Relaxed structures from a DFT study of one Ru atom on free-standing monolayer 1H-MoS2 with a 21.8° tilt boundary of pentagons and heptagons, with S-S bonds

They can include metastable forms and reference structures, such as a clean host or a free molecule. Learned potentials proposed many of the starting structures, and made any amorphous part.

A slab (Mo40RuS80, net moment 4 μB), relaxed in r2SCAN+rVV10:
121
Lattice="16.932 0 0 0 20.971 0 0 0 17" pbc="T T F"
S 5.466 9.031 6.718
S 13.921 9.032 6.709
S 5.466 11.939 6.716
S 13.921 11.938 6.708
S 4.81 6.041 6.847
S 13.268 6.043 6.844
S 7.918 7.162 6.832
S 16.391 7.174 6.827
S 2.371 8.181 6.761
S 10.819 8.186 6.76
S 8.403 10.485 6.818
S 16.871 10.485 6.805
S 2.371 12.789 6.76
S 10.819 12.784 6.758
S 7.918 13.808 6.83
S 16.391 13.796 6.825
S 4.81 14.93 6.845
S 13.268 14.927 6.842
S 3.712 0 6.928
S 6.622 1.049 6.859
S 4.17 3.042 6.896
S 12.673 3.031 6.905
S 7.265 4 6.876
S 15.739 3.996 6.923
S 1.811 4.976 6.876
S 10.256 4.99 6.853
S 1.811 15.995 6.873
S 10.256 15.981 6.85
S 7.265 16.971 6.874
S 15.74 16.975 6.92
S 4.17 17.93 6.894
S 12.673 17.94 6.903
S 6.621 19.923 6.858
S 12.205 0 6.974
S 15.113 1.046 6.996
S 9.702 1.756 6.977
S 9.702 19.216 6.975
S 15.113 19.925 6.995
S 1.203 1.755 7.12
S 1.203 19.217 7.119
Mo 0.612 8.687 8.331
Mo 9.067 8.675 8.34
Mo 3.757 9.328 8.322
Mo 12.212 9.328 8.318
Mo 6.494 10.485 8.326
Mo 14.956 10.485 8.314
Mo 3.757 11.643 8.321
Mo 12.212 11.642 8.316
Mo 0.612 12.284 8.329
Mo 9.067 12.295 8.339
Mo 14.55 13.563 8.349
Mo 5.436 4.374 8.438
Mo 8.48 5.42 8.401
Mo 0.034 5.454 8.409
Mo 2.983 6.421 8.39
Mo 11.431 6.421 8.377
Mo 6.088 7.398 8.359
Mo 14.55 7.407 8.351
Mo 6.088 13.573 8.357
Mo 2.983 14.549 8.387
Mo 11.431 14.549 8.375
Mo 0.034 15.517 8.407
Mo 8.48 15.551 8.399
Mo 5.436 16.596 8.436
Mo 10.445 0 8.519
Mo 4.805 1.42 8.508
Mo 7.903 2.31 8.471
Mo 2.419 3.314 8.507
Mo 10.869 3.304 8.461
Mo 13.894 4.405 8.456
Mo 13.894 16.565 8.454
Mo 2.419 17.657 8.504
Mo 10.869 17.667 8.458
Mo 7.903 18.661 8.469
Mo 4.805 19.55 8.507
Mo 2.066 0 8.614
Mo 13.257 1.434 8.567
Mo 16.33 2.423 8.645
Mo 16.33 18.548 8.643
Mo 13.257 19.537 8.566
S 8.392 10.486 9.847
S 16.858 10.486 9.835
Ru 16.717 -0.001 9.945
S 4.816 6.116 9.94
S 13.253 6.145 9.938
S 7.915 7.218 9.897
S 16.386 7.256 9.892
S 10.823 8.247 9.923
S 2.365 8.254 9.925
S 5.452 9.063 9.947
S 13.913 9.069 9.939
S 5.452 11.909 9.946
S 13.913 11.902 9.937
S 2.365 12.717 9.923
S 10.822 12.725 9.921
S 16.386 13.715 9.89
S 7.915 13.753 9.895
S 13.253 14.826 9.935
S 4.816 14.855 9.938
S 9.691 1.812 9.996
S 7.277 4.064 9.994
S 15.733 4.236 10.049
S 1.803 5.099 9.995
S 10.247 5.073 9.97
S 1.802 15.871 9.992
S 10.247 15.898 9.967
S 15.733 16.734 10.047
S 7.277 16.907 9.992
S 9.691 19.157 9.995
S 3.803 -0.001 10.146
S 12.177 -0.001 10.128
S 6.664 1.056 10.11
S 4.223 3.11 10.075
S 12.621 3.151 10.081
S 12.621 17.819 10.079
S 4.223 17.86 10.073
S 6.664 19.914 10.109
S 1.248 1.867 10.18
S 1.248 19.103 10.179
S 14.996 1.402 10.292
S 14.996 19.568 10.291

A slab (Mo40RuS80), relaxed in r2SCAN+rVV10:
121
Lattice="16.932 0 0 0 20.971 0 0 0 17" pbc="T T F"
S 5.464 9.031 6.719
S 13.919 9.033 6.71
S 5.464 11.939 6.718
S 13.92 11.938 6.71
S 4.808 6.041 6.847
S 13.267 6.044 6.844
S 7.917 7.163 6.832
S 16.39 7.175 6.827
S 2.37 8.181 6.762
S 10.818 8.187 6.761
S 8.402 10.485 6.82
S 16.869 10.485 6.807
S 2.37 12.789 6.762
S 10.818 12.784 6.76
S 7.917 13.808 6.832
S 16.39 13.796 6.826
S 4.808 14.929 6.847
S 13.266 14.926 6.843
S 3.711 0 6.927
S 6.62 1.048 6.857
S 4.169 3.042 6.895
S 12.671 3.031 6.903
S 7.264 4 6.875
S 15.738 3.996 6.921
S 1.809 4.976 6.875
S 10.255 4.991 6.852
S 1.809 15.994 6.874
S 10.254 15.98 6.852
S 7.264 16.97 6.874
S 15.738 16.975 6.92
S 4.168 17.929 6.894
S 12.671 17.939 6.902
S 6.62 19.922 6.857
S 12.203 0 6.972
S 15.111 1.046 6.994
S 9.701 1.756 6.975
S 9.7 19.215 6.975
S 15.111 19.925 6.993
S 1.202 1.754 7.118
S 1.202 19.216 7.118
Mo 0.61 8.687 8.332
Mo 9.065 8.675 8.341
Mo 3.755 9.328 8.324
Mo 12.21 9.329 8.319
Mo 6.492 10.485 8.328
Mo 14.955 10.485 8.315
Mo 3.755 11.643 8.324
Mo 12.211 11.642 8.319
Mo 0.61 12.284 8.331
Mo 9.066 12.295 8.341
Mo 5.435 4.374 8.437
Mo 8.479 5.42 8.4
Mo 0.032 5.454 8.408
Mo 2.981 6.421 8.389
Mo 11.429 6.422 8.377
Mo 6.086 7.398 8.359
Mo 14.549 7.407 8.351
Mo 6.086 13.573 8.359
Mo 14.549 13.563 8.351
Mo 2.981 14.549 8.389
Mo 11.429 14.549 8.377
Mo 0.032 15.517 8.408
Mo 8.478 15.55 8.4
Mo 5.434 16.596 8.437
Mo 10.443 0.001 8.517
Mo 4.804 1.42 8.506
Mo 7.902 2.309 8.469
Mo 2.418 3.313 8.505
Mo 10.868 3.304 8.459
Mo 13.893 4.405 8.455
Mo 13.892 16.566 8.454
Mo 2.418 17.657 8.505
Mo 10.868 17.667 8.459
Mo 7.901 18.66 8.469
Mo 4.803 19.55 8.506
Mo 2.066 0 8.613
Mo 13.255 1.434 8.565
Mo 16.329 2.423 8.642
Mo 16.329 18.548 8.642
Mo 13.255 19.537 8.565
S 8.391 10.485 9.848
S 16.856 10.485 9.837
Ru 16.715 -0.001 9.942
S 4.814 6.115 9.939
S 13.252 6.144 9.937
S 7.914 7.217 9.897
S 16.385 7.255 9.892
S 10.821 8.246 9.924
S 2.363 8.253 9.925
S 5.451 9.062 9.949
S 13.912 9.068 9.94
S 5.451 11.909 9.948
S 13.912 11.903 9.939
S 2.363 12.717 9.925
S 10.821 12.725 9.924
S 16.385 13.716 9.892
S 7.914 13.753 9.897
S 13.252 14.827 9.937
S 4.814 14.855 9.939
S 9.69 1.813 9.994
S 7.276 4.063 9.993
S 15.732 4.235 10.048
S 1.801 5.098 9.993
S 10.246 5.073 9.969
S 1.801 15.872 9.993
S 10.246 15.898 9.968
S 15.731 16.735 10.047
S 7.276 16.907 9.993
S 9.689 19.158 9.994
S 3.802 0 10.145
S 12.175 0 10.126
S 6.663 1.056 10.109
S 4.222 3.109 10.073
S 12.62 3.15 10.079
S 12.619 17.82 10.079
S 4.221 17.861 10.073
S 6.662 19.914 10.108
S 1.247 1.866 10.178
S 1.247 19.105 10.178
S 14.994 1.403 10.29
S 14.994 19.568 10.29

A slab (Mo40RuS80, net moment 2 μB), relaxed in r2SCAN+rVV10:
121
Lattice="16.932 0 0 0 20.971 0 0 0 17" pbc="T T F"
S 3.667 0 6.906
S 12.346 0 6.949
S 6.625 1.047 6.87
S 15.151 1.433 6.903
S 4.197 3.078 6.902
S 12.654 3.143 6.927
S 7.276 4.015 6.938
S 15.727 4.315 6.932
S 10.242 5.038 6.942
S 1.812 5.095 6.941
S 13.226 6.159 6.942
S 2.368 8.245 6.909
S 10.788 8.234 6.906
S 5.456 9.047 6.883
S 13.879 9.072 6.876
S 5.456 11.923 6.883
S 13.879 11.898 6.876
S 2.368 12.725 6.909
S 10.787 12.737 6.906
S 13.225 14.812 6.942
S 1.811 15.875 6.941
S 10.241 15.933 6.942
S 15.726 16.655 6.932
S 7.274 16.954 6.938
S 12.653 17.828 6.926
S 4.196 17.892 6.902
S 15.15 19.538 6.904
S 6.623 19.921 6.87
S 9.731 1.756 6.993
S 1.218 1.883 7.007
S 4.82 6.079 6.951
S 7.905 7.185 6.959
S 16.376 7.311 6.953
S 8.381 10.485 6.977
S 16.836 10.485 6.97
S 16.375 13.659 6.953
S 7.905 13.786 6.959
S 4.819 14.891 6.951
S 1.217 19.087 7.007
S 9.729 19.217 6.994
Mo 1.921 0 8.487
Mo 10.549 0.002 8.502
Ru 15.881 0 8.53
Mo 4.78 1.416 8.492
Mo 13.367 1.53 8.511
Mo 7.916 2.292 8.495
Mo 16.349 2.639 8.507
Mo 10.868 3.311 8.499
Mo 2.43 3.354 8.497
Mo 5.441 4.369 8.496
Mo 13.873 4.511 8.503
Mo 8.469 5.418 8.496
Mo 0.041 5.597 8.5
Mo 2.994 6.458 8.498
Mo 11.402 6.458 8.498
Mo 6.088 7.402 8.497
Mo 14.528 7.464 8.499
Mo 0.609 8.735 8.498
Mo 9.046 8.676 8.497
Mo 3.747 9.338 8.497
Mo 12.172 9.34 8.497
Mo 6.489 10.485 8.497
Mo 14.929 10.485 8.497
Mo 3.746 11.632 8.497
Mo 12.172 11.631 8.497
Mo 0.608 12.236 8.498
Mo 9.045 12.294 8.496
Mo 14.527 13.507 8.498
Mo 6.087 13.568 8.496
Mo 2.994 14.512 8.498
Mo 11.401 14.512 8.498
Mo 0.04 15.374 8.5
Mo 8.468 15.553 8.496
Mo 13.871 16.46 8.502
Mo 5.44 16.6 8.496
Mo 2.429 17.616 8.497
Mo 10.867 17.661 8.499
Mo 16.349 18.331 8.507
Mo 7.913 18.676 8.495
Mo 13.366 19.441 8.511
Mo 4.778 19.554 8.492
S 9.726 1.758 10.004
S 1.222 1.871 9.988
S 4.822 6.078 10.043
S 7.905 7.184 10.034
S 16.376 7.314 10.044
S 8.381 10.485 10.016
S 16.836 10.485 10.026
S 16.375 13.657 10.044
S 7.905 13.786 10.034
S 4.82 14.892 10.043
S 1.221 19.1 9.987
S 9.724 19.215 10.003
S 3.665 0 10.072
S 12.337 0 10.065
S 6.622 1.046 10.116
S 15.138 1.45 10.13
S 4.2 3.074 10.088
S 12.646 3.151 10.081
S 7.275 4.015 10.053
S 15.727 4.321 10.074
S 10.239 5.04 10.054
S 1.814 5.093 10.057
S 13.224 6.163 10.057
S 2.369 8.245 10.087
S 10.787 8.236 10.089
S 5.457 9.047 10.111
S 13.879 9.073 10.119
S 5.457 11.923 10.111
S 13.878 11.897 10.119
S 2.368 12.725 10.087
S 10.786 12.735 10.088
S 13.223 14.808 10.057
S 1.813 15.877 10.057
S 10.238 15.931 10.053
S 15.726 16.649 10.074
S 7.274 16.954 10.053
S 12.645 17.82 10.081
S 4.198 17.896 10.088
S 15.137 19.521 10.13
S 6.62 19.921 10.117
